Relaxed structures from a DFT study of CH on S's site in free-standing monolayer 1T-HfS2

They can include metastable forms and reference structures, such as a clean host or a free molecule. Learned potentials proposed many of the starting structures, and made any amorphous part.

A slab (CHHf36S71, charge +2, net moment 1 μB), relaxed in r2SCAN+rVV10:
109
Lattice="21.7999 0 0 -10.8999 18.8793 0 0 0 19" pbc="T T F"
S 19.86 0.894 7.9
S 18.207 4.167 8.017
S 0.111 4.31 8.029
S 10.865 16.613 8.045
S 16.28 1.039 8.056
S 12.684 1.058 8.143
S 14.553 4.193 8.14
S 3.806 4.327 8.067
S -1.805 7.366 8.118
S 1.872 7.392 8.148
S 1.794 13.632 8.149
S 7.224 16.678 8.082
S 3.59 16.764 8.117
S 5.364 1.07 8.23
S 9.056 1.075 8.174
S 7.303 4.226 8.204
S 10.917 4.208 8.188
S 9.119 7.348 8.217
S 12.741 7.338 8.196
S 16.382 7.324 8.157
S 5.523 7.389 8.18
S -3.643 10.497 8.17
S -0.007 10.505 8.153
S 3.655 10.494 8.173
S 7.294 10.47 8.192
S 10.92 10.47 8.214
S 14.541 10.482 8.199
S -1.847 13.647 8.164
S 5.44 13.591 8.152
S 9.079 13.55 8.155
S 12.709 13.623 8.204
S -5.483 13.652 8.186
S -3.68 16.807 8.174
S -0.038 16.792 8.152
S -7.321 16.874 8.234
S 1.517 1.253 8.425
Hf -1.757 3.042 9.263
Hf 10.617 18.591 9.405
Hf 7.156 18.826 9.416
Hf 16.374 3.122 9.522
Hf 2.057 3.509 9.455
Hf 0 6.377 9.534
Hf 5.388 15.703 9.541
Hf 7.276 0.018 9.592
Hf 10.891 0.002 9.594
Hf 12.74 3.144 9.601
Hf 9.128 3.165 9.635
Hf -3.593 6.261 9.554
Hf 10.944 6.294 9.647
Hf 14.571 6.275 9.602
Hf 3.736 6.462 9.607
Hf -5.435 9.422 9.618
Hf 12.743 9.42 9.648
Hf -1.823 9.463 9.592
Hf 1.811 9.494 9.581
Hf 5.485 9.49 9.639
Hf 7.244 12.547 9.621
Hf -3.644 12.59 9.611
Hf -0.021 12.606 9.592
Hf 3.607 12.597 9.591
Hf 14.531 12.566 9.643
Hf 8.987 15.59 9.556
Hf -5.468 15.726 9.601
Hf -1.84 15.742 9.597
Hf 1.78 15.73 9.574
Hf 12.699 15.697 9.644
Hf 3.592 18.863 9.551
Hf 5.545 3.183 9.656
Hf 7.328 6.319 9.668
Hf 9.118 9.432 9.667
Hf 10.909 12.548 9.655
C 0.399 1.857 9.766
Hf -7.234 18.877 9.763
H 0.93 1.941 10.741
S 18.323 2.061 10.835
S -1.725 5.055 10.855
S 10.929 2.091 11.046
S 14.598 2.081 10.989
S 3.587 2.227 11.014
S 16.427 5.182 10.986
S 1.841 5.324 11.018
S -3.596 8.328 11.015
S 0.003 8.397 11.017
S -1.827 11.541 11.037
S 1.796 11.556 11.036
S -3.664 14.706 11.041
S -0.026 14.697 11.029
S 3.605 14.693 11.017
S 7.217 14.676 11.029
S 10.846 14.686 11.039
S -1.845 17.845 11.034
S 1.805 17.831 11.015
S 5.439 17.824 10.955
S 8.973 17.791 10.96
S -9.262 17.892 10.958
S 7.282 2.104 11.069
S 9.119 5.244 11.088
S 12.77 5.223 11.053
S 5.462 5.291 11.062
S 3.634 8.445 11.069
S 7.278 8.411 11.091
S 10.932 8.381 11.093
S 14.574 8.358 11.059
S -5.44 11.523 11.056
S 9.073 11.54 11.08
S 12.726 11.528 11.086
S 5.429 11.559 11.068
S -7.289 14.701 11.06
S -5.47 17.853 11.1

A slab (CHHf36S71, net moment 1 μB), relaxed in r2SCAN+rVV10:
109
Lattice="21.7999 0 0 -10.8999 18.8793 0 0 0 19" pbc="T T F"
S 1.856 1.026 7.72
S 19.946 1.026 7.721
S 0.001 4.23 7.735
S 5.468 1.045 7.812
S 9.089 1.048 7.843
S 12.714 1.048 7.843
S 16.335 1.045 7.812
S 3.646 4.193 7.792
S 7.278 4.199 7.834
S 10.901 4.197 7.849
S 14.523 4.199 7.833
S 18.155 4.193 7.79
S -1.822 7.345 7.816
S 1.824 7.344 7.817
S 5.455 7.341 7.836
S 12.715 7.348 7.85
S 16.346 7.342 7.835
S -3.635 10.486 7.844
S 0.001 10.485 7.841
S 3.638 10.485 7.845
S -5.452 13.631 7.848
S -1.817 13.631 7.846
S 1.819 13.631 7.846
S 5.454 13.631 7.849
S -7.264 16.764 7.824
S -3.631 16.777 7.842
S 0.001 16.78 7.847
S 3.633 16.777 7.843
S 7.267 16.764 7.825
S 10.901 16.787 7.82
S 9.086 7.348 7.85
S 7.269 10.491 7.855
S 10.901 10.496 7.86
S 14.532 10.491 7.854
S 9.091 13.64 7.853
S 12.712 13.639 7.852
Hf 3.623 0.008 9.221
Hf 18.179 0.008 9.222
Hf 0.001 0.139 9.224
Hf -1.734 3.093 9.219
Hf 1.734 3.091 9.217
Hf 5.422 3.145 9.24
Hf 16.38 3.146 9.238
Hf 0.001 6.279 9.23
Hf 3.626 6.261 9.244
Hf 18.175 6.261 9.241
Hf 7.263 0.004 9.276
Hf 10.901 0.003 9.285
Hf 14.539 0.004 9.277
Hf 9.077 3.144 9.281
Hf 12.725 3.145 9.281
Hf 7.264 6.285 9.276
Hf 10.901 6.29 9.284
Hf 14.538 6.285 9.275
Hf -5.446 9.433 9.286
Hf -1.817 9.43 9.277
Hf 1.819 9.43 9.277
Hf 5.448 9.432 9.287
Hf 9.084 9.44 9.292
Hf 12.718 9.44 9.291
Hf -7.269 12.596 9.291
Hf -3.634 12.584 9.283
Hf 0.001 12.582 9.28
Hf 3.636 12.584 9.283
Hf 7.272 12.596 9.291
Hf 10.901 12.597 9.297
Hf -5.453 15.738 9.282
Hf -1.817 15.733 9.281
Hf 1.819 15.733 9.281
Hf 5.456 15.738 9.282
Hf -9.097 15.766 9.271
Hf 9.1 15.766 9.272
C 0 2.108 10.179
S 3.6 2.096 10.664
S 7.251 2.102 10.701
S 10.901 2.098 10.718
S 14.551 2.102 10.701
S 18.201 2.097 10.665
S -1.794 5.198 10.666
S 1.794 5.196 10.666
S 5.437 5.232 10.697
S 9.08 5.244 10.719
S 12.722 5.244 10.719
S 16.365 5.233 10.696
S -3.627 8.365 10.702
S 0.001 8.367 10.696
S 3.628 8.366 10.704
S 7.264 8.385 10.721
S 10.901 8.39 10.727
S 14.538 8.385 10.72
S -5.448 11.534 10.721
S -1.815 11.528 10.715
S 1.818 11.528 10.715
S 5.45 11.534 10.722
S 9.083 11.543 10.73
S 12.719 11.543 10.73
S -7.273 14.699 10.715
S -3.634 14.683 10.718
S 0.001 14.68 10.717
S 3.637 14.683 10.718
S 7.276 14.699 10.716
S 10.901 14.708 10.721
S -5.467 17.844 10.695
S -1.82 17.831 10.717
S 1.822 17.831 10.717
S 5.469 17.844 10.696
S -9.105 17.885 10.671
S 9.108 17.886 10.671
H -0.001 2.127 11.28

A slab (CHHf36S71, net moment 1 μB), relaxed in r2SCAN+rVV10:
109
Lattice="21.7999 0 0 -10.8999 18.8793 0 0 0 19" pbc="T T F"
S 19.898 0.881 7.928
S 0.103 4.353 7.928
S 16.309 1.023 8.038
S 18.249 4.148 7.986
S 3.735 4.283 8.039
S -1.814 7.39 8.038
S 10.875 16.65 8.039
S 12.692 1.047 8.105
S 9.045 1.059 8.131
S 7.277 4.207 8.14
S 10.912 4.189 8.116
S 14.564 4.175 8.08
S 9.109 7.338 8.128
S 12.742 7.327 8.108
S 16.383 7.325 8.081
S 1.871 7.413 8.071
S 5.509 7.378 8.099
S -3.644 10.51 8.105
S -0.009 10.522 8.089
S 3.65 10.51 8.105
S 7.286 10.477 8.103
S 10.916 10.468 8.128
S 14.544 10.481 8.116
S 1.795 13.647 8.102
S 5.439 13.61 8.105
S 9.081 13.565 8.099
S 12.712 13.62 8.14
S -5.477 13.663 8.131
S -1.847 13.661 8.119
S 7.232 16.699 8.071
S -3.686 16.812 8.136
S -0.038 16.795 8.119
S 3.599 16.772 8.088
S 5.337 1.054 8.201
S -7.328 16.876 8.201
S 1.532 1.213 8.454
Hf -1.609 3.026 9.281
Hf -0.008 6.373 9.439
Hf 7.193 18.846 9.439
Hf 12.748 3.142 9.544
Hf 16.428 3.128 9.465
Hf 1.932 3.49 9.486
Hf -3.578 6.234 9.466
Hf 14.578 6.267 9.516
Hf 3.708 6.426 9.522
Hf -5.43 9.414 9.544
Hf -1.825 9.465 9.533
Hf 1.813 9.488 9.52
Hf -0.021 12.61 9.543
Hf 3.61 12.599 9.541
Hf 9.006 15.601 9.522
Hf 1.786 15.739 9.543
Hf 5.406 15.711 9.519
Hf 10.66 18.607 9.486
Hf 3.608 18.874 9.532
Hf 7.246 0.026 9.571
Hf 10.884 0.009 9.557
Hf 5.476 3.182 9.596
Hf 9.101 3.159 9.571
Hf 7.306 6.307 9.579
Hf 10.934 6.285 9.558
Hf 9.108 9.425 9.574
Hf 12.74 9.414 9.558
Hf 5.475 9.477 9.557
Hf 7.246 12.546 9.557
Hf 10.908 12.545 9.579
Hf -3.649 12.595 9.557
Hf 14.531 12.564 9.571
Hf -5.483 15.737 9.571
Hf 12.699 15.692 9.596
Hf -1.848 15.75 9.563
Hf 3.617 0.009 9.751
C 0.39 1.872 9.851
H 0.845 1.609 10.824
S 18.344 2.084 10.82
S -1.716 5.097 10.82
S 14.604 2.1 10.945
S 16.43 5.198 10.922
S -3.6 8.328 10.946
S 0.001 8.405 10.944
S 5.438 17.823 10.943
S 7.266 2.119 11.024
S 10.923 2.103 10.991
S 3.582 2.226 11.012
S 9.111 5.25 11.009
S 12.768 5.232 10.976
S 5.455 5.303 10.996
S 1.815 5.379 10.987
S 3.635 8.438 10.997
S 7.275 8.404 11.004
S 10.926 8.375 11.01
S 14.569 8.352 10.976
S -5.443 11.514 10.991
S -1.828 11.545 10.986
S 5.432 11.548 11.001
S 9.076 11.523 11.004
S 12.726 11.51 11.009
S 1.8 11.557 10.981
S 10.852 14.65 10.996
S -7.286 14.674 11.024
S -3.665 14.699 11
S -0.026 14.699 10.995
S 3.608 14.688 10.98
S 7.226 14.658 10.997
S -9.22 17.81 11.012
S 1.804 17.837 10.985
S 8.966 17.764 10.986
S -1.846 17.85 11
S -5.476 17.845 11.072

A slab (CHHf36S71, charge +1), relaxed in r2SCAN+rVV10:
109
Lattice="21.7999 0 0 -10.8999 18.8793 0 0 0 19" pbc="T T F"
S 19.895 0.882 7.929
S 0.1 4.354 7.928
S 16.31 1.024 8.043
S 18.253 4.145 7.993
S 3.738 4.283 8.047
S -1.816 7.389 8.042
S 10.875 16.647 8.047
S 12.693 1.047 8.106
S 9.044 1.061 8.134
S 7.278 4.207 8.146
S 10.913 4.19 8.126
S 14.567 4.175 8.083
S 9.11 7.338 8.135
S 12.741 7.328 8.115
S 16.384 7.322 8.083
S 1.874 7.409 8.07
S 5.509 7.379 8.103
S -3.644 10.509 8.105
S -0.01 10.522 8.091
S 3.653 10.509 8.104
S 7.289 10.476 8.118
S 10.917 10.467 8.134
S 14.544 10.479 8.125
S 1.796 13.647 8.102
S 5.442 13.608 8.104
S 9.08 13.566 8.103
S 12.712 13.619 8.145
S -5.48 13.663 8.134
S -1.847 13.66 8.117
S 7.237 16.698 8.071
S -3.686 16.812 8.142
S -0.037 16.795 8.117
S 3.6 16.773 8.092
S 5.336 1.052 8.203
S -7.327 16.878 8.203
S 1.524 1.217 8.454
Hf -1.613 3.028 9.287
Hf -0.008 6.373 9.436
Hf 7.195 18.847 9.437
Hf 12.75 3.141 9.546
Hf 16.429 3.128 9.468
Hf 1.926 3.491 9.482
Hf -3.577 6.234 9.468
Hf 14.579 6.266 9.52
Hf 3.708 6.425 9.522
Hf -5.429 9.413 9.545
Hf -1.826 9.463 9.532
Hf 1.809 9.489 9.515
Hf -0.021 12.609 9.54
Hf 3.61 12.6 9.536
Hf 9.006 15.602 9.523
Hf 1.786 15.739 9.54
Hf 5.403 15.714 9.516
Hf 10.658 18.611 9.483
Hf 3.609 18.875 9.533
Hf 7.249 0.025 9.571
Hf 10.887 0.009 9.557
Hf 5.472 3.181 9.6
Hf 9.102 3.159 9.575
Hf 7.308 6.304 9.584
Hf 10.937 6.283 9.563
Hf 9.11 9.424 9.58
Hf 12.743 9.412 9.563
Hf 5.473 9.477 9.559
Hf 7.245 12.548 9.559
Hf 10.91 12.544 9.584
Hf -3.647 12.593 9.557
Hf 14.532 12.563 9.574
Hf -5.481 15.735 9.57
Hf -1.846 15.75 9.56
Hf 12.698 15.694 9.599
Hf 3.619 0.008 9.757
C 0.391 1.872 9.852
H 0.84 1.611 10.829
S 18.344 2.084 10.824
S -1.716 5.098 10.823
S 14.605 2.099 10.942
S 16.431 5.197 10.922
S -3.599 8.328 10.941
S 0.001 8.407 10.941
S 5.436 17.821 10.942
S 7.266 2.118 11.016
S 10.924 2.103 10.992
S 3.579 2.227 11.009
S 9.111 5.25 11.013
S 12.768 5.231 10.979
S 5.45 5.301 10.998
S 1.813 5.377 10.985
S 3.632 8.44 10.987
S 7.274 8.406 11.007
S 10.927 8.375 11.007
S 14.57 8.353 10.979
S -5.442 11.514 10.992
S -1.829 11.546 10.981
S 5.431 11.548 11
S 9.074 11.524 11.007
S 12.726 11.51 11.012
S 1.8 11.558 10.977
S -7.285 14.674 11.015
S -3.665 14.7 10.998
S -0.025 14.698 10.986
S 3.607 14.688 10.977
S 7.224 14.66 10.987
S 10.851 14.654 10.998
S -9.223 17.812 11.009
S -1.847 17.849 10.998
S 1.803 17.836 10.982
S 8.966 17.767 10.986
S -5.475 17.844 11.072

A slab (CHHf36S71, charge +2, net moment 1 μB), relaxed in HSE06:
109
Lattice="21.8967 0 0 -10.9484 18.9631 0 0 0 19" pbc="T T F"
S 19.945 0.895 7.911
S 18.27 4.185 8.006
S 0.101 4.296 8.03
S 3.849 4.358 8.024
S 10.908 16.701 8.047
S 16.346 1.042 8.056
S 12.738 1.062 8.137
S 14.613 4.21 8.134
S -1.819 7.392 8.106
S 1.875 7.417 8.126
S 16.451 7.354 8.15
S -0.013 10.55 8.133
S 9.118 13.615 8.143
S 1.798 13.692 8.134
S 5.463 13.653 8.138
S 3.602 16.838 8.11
S 7.252 16.757 8.077
S -0.041 16.865 8.143
S 5.388 1.067 8.222
S 9.097 1.079 8.165
S 7.343 4.244 8.186
S 10.965 4.226 8.178
S 5.554 7.427 8.156
S 9.162 7.383 8.201
S 12.797 7.371 8.186
S -3.663 10.543 8.157
S 3.671 10.541 8.151
S 7.328 10.521 8.175
S 10.968 10.52 8.201
S 14.603 10.53 8.187
S -5.509 13.713 8.175
S -1.859 13.706 8.153
S 12.764 13.69 8.196
S -3.698 16.879 8.165
S -7.353 16.953 8.23
S 1.517 1.259 8.405
Hf 20.083 3.065 9.245
Hf 2.096 3.536 9.396
Hf 10.655 18.676 9.424
Hf 7.176 18.906 9.416
Hf 16.428 3.134 9.521
Hf -3.616 6.295 9.548
Hf -0.003 6.396 9.514
Hf 1.817 9.531 9.549
Hf 9.026 15.658 9.542
Hf 5.409 15.769 9.53
Hf 3.6 18.942 9.542
Hf 7.311 0.015 9.576
Hf 10.936 -0.002 9.581
Hf 5.58 3.198 9.63
Hf 9.171 3.179 9.622
Hf 12.79 3.158 9.592
Hf 10.99 6.325 9.633
Hf 14.631 6.306 9.592
Hf 7.362 6.35 9.647
Hf 3.758 6.498 9.576
Hf -5.464 9.466 9.601
Hf -1.833 9.502 9.57
Hf 5.51 9.535 9.613
Hf 9.158 9.477 9.648
Hf 12.797 9.465 9.632
Hf -3.663 12.644 9.598
Hf 7.275 12.604 9.604
Hf 10.957 12.608 9.639
Hf 14.591 12.625 9.627
Hf -0.024 12.658 9.575
Hf 3.619 12.65 9.569
Hf -5.495 15.791 9.59
Hf -1.851 15.808 9.584
Hf 1.785 15.797 9.561
Hf 12.75 15.772 9.633
C 0.429 1.847 9.732
Hf -7.259 18.955 9.763
H 0.949 2.051 10.694
S 18.391 2.071 10.828
S -1.74 5.079 10.838
S 5.453 17.898 10.945
S 7.313 2.114 11.049
S 10.973 2.099 11.032
S 14.652 2.087 10.98
S 3.598 2.247 10.976
S 12.822 5.248 11.038
S 16.494 5.208 10.974
S 1.862 5.339 10.976
S 5.486 5.315 11.031
S -3.613 8.369 10.997
S 0.005 8.428 10.988
S 14.636 8.398 11.041
S 3.65 8.483 11.037
S -5.468 11.574 11.038
S -1.836 11.587 11.016
S 1.803 11.599 11.008
S 5.451 11.608 11.044
S 7.246 14.737 11.011
S -7.323 14.767 11.045
S -3.683 14.769 11.024
S -0.029 14.757 11.011
S 3.617 14.752 10.998
S 10.892 14.751 11.025
S -1.856 17.922 11.018
S 1.807 17.905 11.001
S 8.999 17.862 10.959
S -9.301 17.975 10.952
S 9.157 5.269 11.068
S 10.977 8.421 11.074
S 7.308 8.45 11.066
S 9.112 11.592 11.059
S 12.78 11.58 11.067
S -5.49 17.93 11.089

A slab (CHHf36S71, net moment 1 μB), relaxed in HSE06:
109
Lattice="21.8967 0 0 -10.9484 18.9631 0 0 0 19" pbc="T T F"
S 20.031 1.017 7.739
S 0.011 4.269 7.739
S 1.831 1.05 7.812
S 3.668 4.245 7.824
S 18.274 4.199 7.846
S 1.837 7.4 7.845
S 7.284 16.833 7.847
S 10.931 16.827 7.827
S 5.465 1.06 7.876
S 9.116 1.06 7.895
S 12.765 1.058 7.891
S 16.402 1.056 7.854
S 7.3 4.22 7.885
S 10.951 4.215 7.901
S 14.607 4.213 7.889
S -1.838 7.391 7.854
S 5.489 7.388 7.876
S 9.131 7.375 7.898
S 12.779 7.371 7.903
S 16.428 7.367 7.889
S -3.658 10.54 7.892
S -0.008 10.546 7.881
S 3.652 10.544 7.882
S 7.302 10.533 7.893
S 10.952 10.529 7.899
S 14.598 10.532 7.901
S -5.484 13.699 7.896
S -1.836 13.702 7.894
S 1.817 13.7 7.889
S 5.469 13.689 7.882
S 9.12 13.678 7.878
S 12.768 13.692 7.887
S -7.31 16.861 7.877
S -3.661 16.863 7.893
S -0.012 16.863 7.894
S 3.636 16.857 7.881
Hf 18.243 -0.001 9.246
Hf 21.851 0.03 9.207
Hf -1.699 3.089 9.223
Hf 1.777 3.187 9.206
Hf -0.001 6.326 9.245
Hf 3.631 0.011 9.301
Hf 7.287 0.009 9.321
Hf 10.944 0.005 9.328
Hf 14.597 0.003 9.315
Hf 5.457 3.174 9.297
Hf 9.121 3.166 9.33
Hf 12.786 3.16 9.329
Hf 16.464 3.155 9.293
Hf -3.625 6.288 9.293
Hf 3.644 6.325 9.278
Hf 7.296 6.326 9.321
Hf 10.953 6.32 9.334
Hf 14.612 6.312 9.326
Hf -5.468 9.471 9.33
Hf -1.828 9.481 9.316
Hf 1.822 9.488 9.305
Hf 5.471 9.485 9.32
Hf 9.123 9.482 9.331
Hf 12.776 9.478 9.335
Hf -3.657 12.644 9.329
Hf -0.007 12.646 9.32
Hf 3.645 12.645 9.32
Hf 7.295 12.644 9.321
Hf 10.942 12.642 9.323
Hf 14.592 12.642 9.331
Hf -5.488 15.808 9.322
Hf -1.835 15.808 9.327
Hf 1.818 15.807 9.32
Hf 5.468 15.802 9.305
Hf 9.117 15.806 9.282
Hf 12.753 15.81 9.299
C 0.029 2.093 10.215
S 3.578 2.138 10.695
S 7.273 2.12 10.747
S 14.627 2.109 10.742
S 18.33 2.098 10.681
S -1.774 5.2 10.68
S 16.454 5.249 10.74
S 1.805 5.253 10.688
S 5.453 5.271 10.735
S -3.636 8.402 10.742
S 0.002 8.408 10.721
S 3.64 8.422 10.735
S 1.819 11.587 10.749
S -7.323 14.766 10.748
S 3.647 14.755 10.749
S 7.299 14.76 10.737
S 10.935 14.765 10.737
S -5.503 17.926 10.745
S 5.492 17.918 10.721
S 9.127 17.935 10.69
S -9.186 17.958 10.696
S 10.948 2.111 10.76
S 9.118 5.27 10.761
S 12.785 5.264 10.763
S 7.293 8.429 10.759
S 10.949 8.427 10.767
S 14.606 8.419 10.763
S -5.478 11.586 10.761
S -1.829 11.586 10.754
S 5.469 11.591 10.754
S 9.12 11.593 10.759
S 12.768 11.592 10.762
S -3.665 14.757 10.758
S -0.008 14.754 10.755
S -1.839 17.919 10.757
S 1.825 17.914 10.754
H 0.316 1.918 11.261

A slab (CHHf36S71, charge -1), relaxed in r2SCAN+rVV10:
109
Lattice="21.7999 0 0 -10.8999 18.8793 0 0 0 19" pbc="T T F"
S 1.849 1.031 7.724
S 19.954 1.03 7.723
S 0.002 4.231 7.723
S 5.462 1.042 7.789
S 9.086 1.044 7.813
S 12.714 1.044 7.811
S 16.34 1.04 7.784
S 3.632 4.193 7.77
S 7.274 4.196 7.796
S 10.9 4.192 7.807
S 14.527 4.195 7.79
S 18.172 4.193 7.765
S 5.454 7.348 7.796
S 9.085 7.343 7.802
S 12.715 7.343 7.799
S 16.348 7.348 7.791
S -1.814 7.356 7.784
S 1.818 7.355 7.787
S -3.63 10.494 7.811
S 0.002 10.494 7.817
S 3.633 10.493 7.814
S 7.265 10.49 7.811
S 10.9 10.488 7.803
S 14.537 10.491 7.809
S -5.444 13.635 7.814
S -1.815 13.636 7.824
S 1.817 13.635 7.823
S 5.447 13.634 7.814
S 9.081 13.628 7.797
S 12.721 13.629 7.797
S -7.254 16.775 7.79
S -3.629 16.779 7.819
S 0.001 16.78 7.823
S 3.63 16.778 7.817
S 7.257 16.774 7.787
S 10.902 16.782 7.77
Hf 3.609 0.014 9.208
Hf 18.192 0.014 9.206
Hf 5.403 3.15 9.199
Hf 9.072 3.145 9.245
Hf 12.729 3.145 9.242
Hf 16.397 3.151 9.193
Hf 0.002 6.267 9.205
Hf 3.617 6.25 9.199
Hf 7.257 6.286 9.23
Hf 10.901 6.289 9.236
Hf 14.545 6.287 9.225
Hf 18.187 6.25 9.193
Hf -5.442 9.43 9.243
Hf 5.444 9.43 9.247
Hf 9.081 9.441 9.239
Hf 12.721 9.442 9.237
Hf -7.271 12.598 9.247
Hf 7.273 12.598 9.247
Hf 10.901 12.599 9.231
Hf 9.112 15.772 9.2
Hf 12.689 15.771 9.201
Hf 7.256 0.007 9.255
Hf 10.901 0.004 9.256
Hf 14.546 0.007 9.251
Hf 0.001 0.147 9.254
Hf -1.691 3.076 9.253
Hf 1.692 3.076 9.256
Hf -1.817 9.426 9.251
Hf 1.819 9.426 9.253
Hf -3.636 12.584 9.257
Hf 0.001 12.581 9.259
Hf 3.638 12.584 9.257
Hf -5.461 15.739 9.256
Hf -1.82 15.735 9.261
Hf 1.823 15.735 9.259
Hf 5.464 15.739 9.253
C 0 2.098 10.174
S 3.612 2.095 10.655
S 7.251 2.108 10.668
S 10.902 2.104 10.682
S 14.552 2.109 10.663
S 18.188 2.095 10.65
S -1.804 5.228 10.651
S 1.804 5.228 10.654
S 5.439 5.237 10.659
S 9.08 5.248 10.675
S 12.724 5.247 10.672
S 16.363 5.237 10.652
S -3.633 8.37 10.664
S 0.001 8.375 10.67
S 3.635 8.371 10.668
S 7.269 8.384 10.677
S 10.902 8.39 10.675
S 14.534 8.383 10.673
S -5.454 11.533 10.684
S -1.818 11.531 10.691
S 1.82 11.532 10.692
S 5.456 11.534 10.685
S 9.09 11.539 10.677
S 12.712 11.538 10.677
S -7.283 14.692 10.67
S -3.637 14.684 10.693
S 0.002 14.683 10.695
S 3.64 14.685 10.692
S 7.285 14.693 10.669
S 10.901 14.698 10.66
S -5.462 17.838 10.673
S -1.818 17.835 10.692
S 1.822 17.835 10.691
S 5.465 17.839 10.67
S -9.091 17.851 10.655
S 9.092 17.851 10.653
H -0.001 2.099 11.277

A slab (CHHf36S71, charge -2, net moment 1 μB), relaxed in r2SCAN+rVV10:
109
Lattice="21.7999 0 0 -10.8999 18.8793 0 0 0 19" pbc="T T F"
S 1.848 1.031 7.722
S 19.948 1.033 7.726
S -0.004 4.235 7.726
S 5.461 1.044 7.786
S 9.084 1.047 7.818
S 12.712 1.047 7.816
S 16.335 1.045 7.795
S 3.629 4.195 7.772
S 7.273 4.199 7.796
S 10.898 4.194 7.819
S 14.524 4.198 7.802
S 18.166 4.196 7.779
S 5.451 7.35 7.801
S 9.084 7.345 7.804
S 12.713 7.345 7.814
S 16.343 7.349 7.804
S -1.821 7.358 7.796
S 1.815 7.358 7.787
S -3.634 10.493 7.817
S -0.004 10.495 7.824
S 3.63 10.494 7.81
S 7.262 10.491 7.817
S 10.898 10.487 7.804
S 14.534 10.491 7.82
S -5.447 13.635 7.819
S -1.817 13.636 7.822
S 1.812 13.638 7.827
S 5.444 13.635 7.81
S 9.077 13.63 7.801
S 12.718 13.628 7.797
S -7.257 16.774 7.787
S -3.631 16.78 7.82
S -0.001 16.782 7.821
S 3.626 16.782 7.823
S 7.253 16.776 7.787
S 10.899 16.784 7.772
Hf 3.61 0.014 9.207
Hf 18.184 0.009 9.213
Hf 5.406 3.155 9.202
Hf 16.391 3.153 9.21
Hf 0.002 6.274 9.212
Hf 3.616 6.255 9.204
Hf 7.257 6.292 9.237
Hf 14.539 6.29 9.243
Hf 18.183 6.254 9.211
Hf 9.077 9.443 9.249
Hf 10.895 12.595 9.237
Hf 9.108 15.769 9.204
Hf 12.687 15.767 9.203
Hf 7.258 0.007 9.255
Hf 10.899 0.003 9.263
Hf 14.542 0.007 9.261
Hf -0.002 0.145 9.252
Hf -1.694 3.076 9.26
Hf 1.691 3.077 9.253
Hf 9.07 3.147 9.253
Hf 12.725 3.146 9.257
Hf 10.896 6.293 9.252
Hf -5.445 9.433 9.257
Hf -1.817 9.43 9.262
Hf 1.82 9.433 9.258
Hf 5.442 9.433 9.253
Hf 12.715 9.444 9.252
Hf -7.273 12.598 9.254
Hf -3.636 12.586 9.264
Hf 0.002 12.582 9.264
Hf 3.637 12.585 9.262
Hf 7.269 12.598 9.253
Hf -5.46 15.738 9.255
Hf -1.819 15.735 9.263
Hf 1.822 15.734 9.263
Hf 5.458 15.734 9.258
C 0.001 2.097 10.175
S 3.61 2.096 10.657
S 7.249 2.108 10.673
S 10.899 2.103 10.698
S 14.551 2.109 10.678
S 18.189 2.093 10.662
S -1.801 5.227 10.662
S 1.803 5.225 10.657
S 5.436 5.238 10.669
S 9.078 5.248 10.686
S 12.72 5.248 10.694
S 16.363 5.237 10.67
S -3.634 8.37 10.679
S 0.002 8.376 10.684
S 3.634 8.369 10.674
S 7.266 8.386 10.693
S 10.9 8.391 10.688
S 14.532 8.386 10.694
S -5.455 11.536 10.698
S -1.818 11.533 10.699
S 1.819 11.534 10.705
S 5.456 11.535 10.691
S 9.088 11.542 10.693
S 12.711 11.541 10.686
S -7.284 14.695 10.673
S -3.639 14.686 10.702
S 0.001 14.684 10.7
S 3.638 14.685 10.706
S 7.286 14.695 10.673
S 10.899 14.7 10.669
S -5.464 17.839 10.673
S -1.821 17.835 10.702
S 1.82 17.835 10.699
S 5.464 17.837 10.683
S -9.093 17.853 10.657
S 9.093 17.852 10.656
H 0.013 2.102 11.278
